Relaxed surfaces of PtAu (P4/mmm)

Miller indices refer to the conventional cell with roughly a = 2.9 Å, c = 4.0 Å. A slab's termination, or an adsorbate's site, needn't be the most stable one. Unless it was free, the lattice is the bulk crystal's, which may come from another functional.

A (101) slab (7 Au and 7 Pt atoms), relaxed in r2SCAN:
14
Lattice="2.8193 0 0 0 4.9845 0 0 0 28.1699" pbc="T T F"
Au 1.41 0.801 6.996
Pt 0 3.257 7.154
Pt 0 1.809 9.445
Au 1.41 4.319 9.422
Pt 0 0.253 11.74
Au 1.41 2.741 11.769
Au 1.41 1.098 14.085
Pt 0 3.59 14.085
Pt 0 1.943 16.429
Au 1.41 4.439 16.401
Pt 0 0.387 18.725
Au 1.41 2.862 18.748
Pt 0 3.924 21.015
Au 1.41 1.396 21.174

A (100) slab (12 Au and 12 Pt atoms), relaxed in r2SCAN:
24
Lattice="2.8193 0 0 0 8.221 0 0 0 31.1357" pbc="T T F"
Pt 0 0 7.555
Au 1.41 2.235 8.27
Au 1.41 5.986 8.27
Pt 0 4.111 9.732
Pt 0 0 10.12
Au 1.41 2.13 11.267
Au 1.41 6.091 11.267
Pt 0 4.111 12.701
Pt 0 0 12.782
Au 1.41 2.059 14.143
Au 1.41 6.162 14.143
Pt 0 4.111 15.538
Pt 0 0 15.598
Au 1.41 2.052 16.992
Au 1.41 6.169 16.992
Pt 0 0 18.435
Pt 0 4.111 18.354
Au 1.41 1.98 19.869
Au 1.41 6.241 19.869
Pt 0 4.111 21.015
Pt 0 0 21.403
Au 1.41 1.876 22.866
Au 1.41 6.345 22.866
Pt 0 4.111 23.581

A (201) slab (24 Au and 24 Pt atoms), relaxed in r2SCAN:
48
Lattice="2.8193 0 0 0 17.382 0 0 0 30.221" pbc="T T F"
Pt 0 16.943 7.403
Au 1.41 14.616 7.614
Au 1.41 6.23 7.83
Pt 0 3.917 8.54
Pt 0 12.421 8.487
Au 1.41 1.549 8.78
Au 1.41 10.107 8.877
Pt 0 7.85 9.638
Pt 0 16.482 9.921
Au 1.41 14.075 10.433
Au 1.41 5.471 10.515
Pt 0 3.002 11.088
Pt 0 11.666 11.098
Au 1.41 0.661 11.747
Au 1.41 9.281 11.681
Pt 0 6.937 12.461
Pt 0 15.586 12.473
Au 1.41 4.488 13.127
Au 1.41 13.166 13.11
Pt 0 10.751 13.728
Pt 0 2.081 13.763
Au 1.41 17.055 14.441
Au 1.41 8.394 14.451
Pt 0 5.972 15.102
Pt 0 14.613 15.119
Au 1.41 3.531 15.78
Au 1.41 12.192 15.77
Pt 0 1.122 16.458
Pt 0 9.835 16.493
Au 1.41 7.42 17.111
Au 1.41 16.097 17.094
Pt 0 5 17.748
Pt 0 13.649 17.76
Au 1.41 2.543 18.474
Au 1.41 11.305 18.54
Pt 0 0.202 19.133
Pt 0 8.92 19.123
Au 1.41 15.114 19.706
Au 1.41 6.511 19.788
Pt 0 4.104 20.3
Pt 0 12.736 20.583
Au 1.41 10.478 21.344
Au 1.41 1.655 21.441
Pt 0 8.165 21.734
Pt 0 16.668 21.681
Au 1.41 14.355 22.391
Au 1.41 5.97 22.607
Pt 0 3.643 22.818

A (102) slab (18 Au and 18 Pt atoms), relaxed in r2SCAN:
36
Lattice="2.8193 0 0 0 13.9556 0 0 0 29.1672" pbc="T T F"
Pt 0 0.2 7.34
Au 1.41 2.511 7.867
Au 1.41 9.571 8.023
Pt 0 11.86 8.654
Pt 0 4.67 8.795
Au 1.41 7.029 9.342
Au 1.41 0.169 9.725
Pt 0 9.288 10.407
Pt 0 2.499 10.519
Au 1.41 11.701 11.178
Au 1.41 4.858 11.278
Pt 0 0.168 12.133
Pt 0 7.136 12.072
Au 1.41 9.469 12.899
Au 1.41 2.536 12.992
Pt 0 11.817 13.685
Pt 0 4.87 13.778
Au 1.41 0.215 14.584
Au 1.41 7.193 14.584
Pt 0 9.516 15.389
Pt 0 2.569 15.482
Au 1.41 11.849 16.175
Au 1.41 4.916 16.268
Pt 0 0.262 17.035
Pt 0 7.25 17.096
Au 1.41 9.527 17.889
Au 1.41 2.684 17.989
Pt 0 11.887 18.648
Pt 0 5.097 18.76
Au 1.41 0.26 19.443
Au 1.41 7.356 19.825
Pt 0 9.716 20.372
Pt 0 2.525 20.513
Au 1.41 4.815 21.144
Au 1.41 11.874 21.3
Pt 0 0.23 21.828
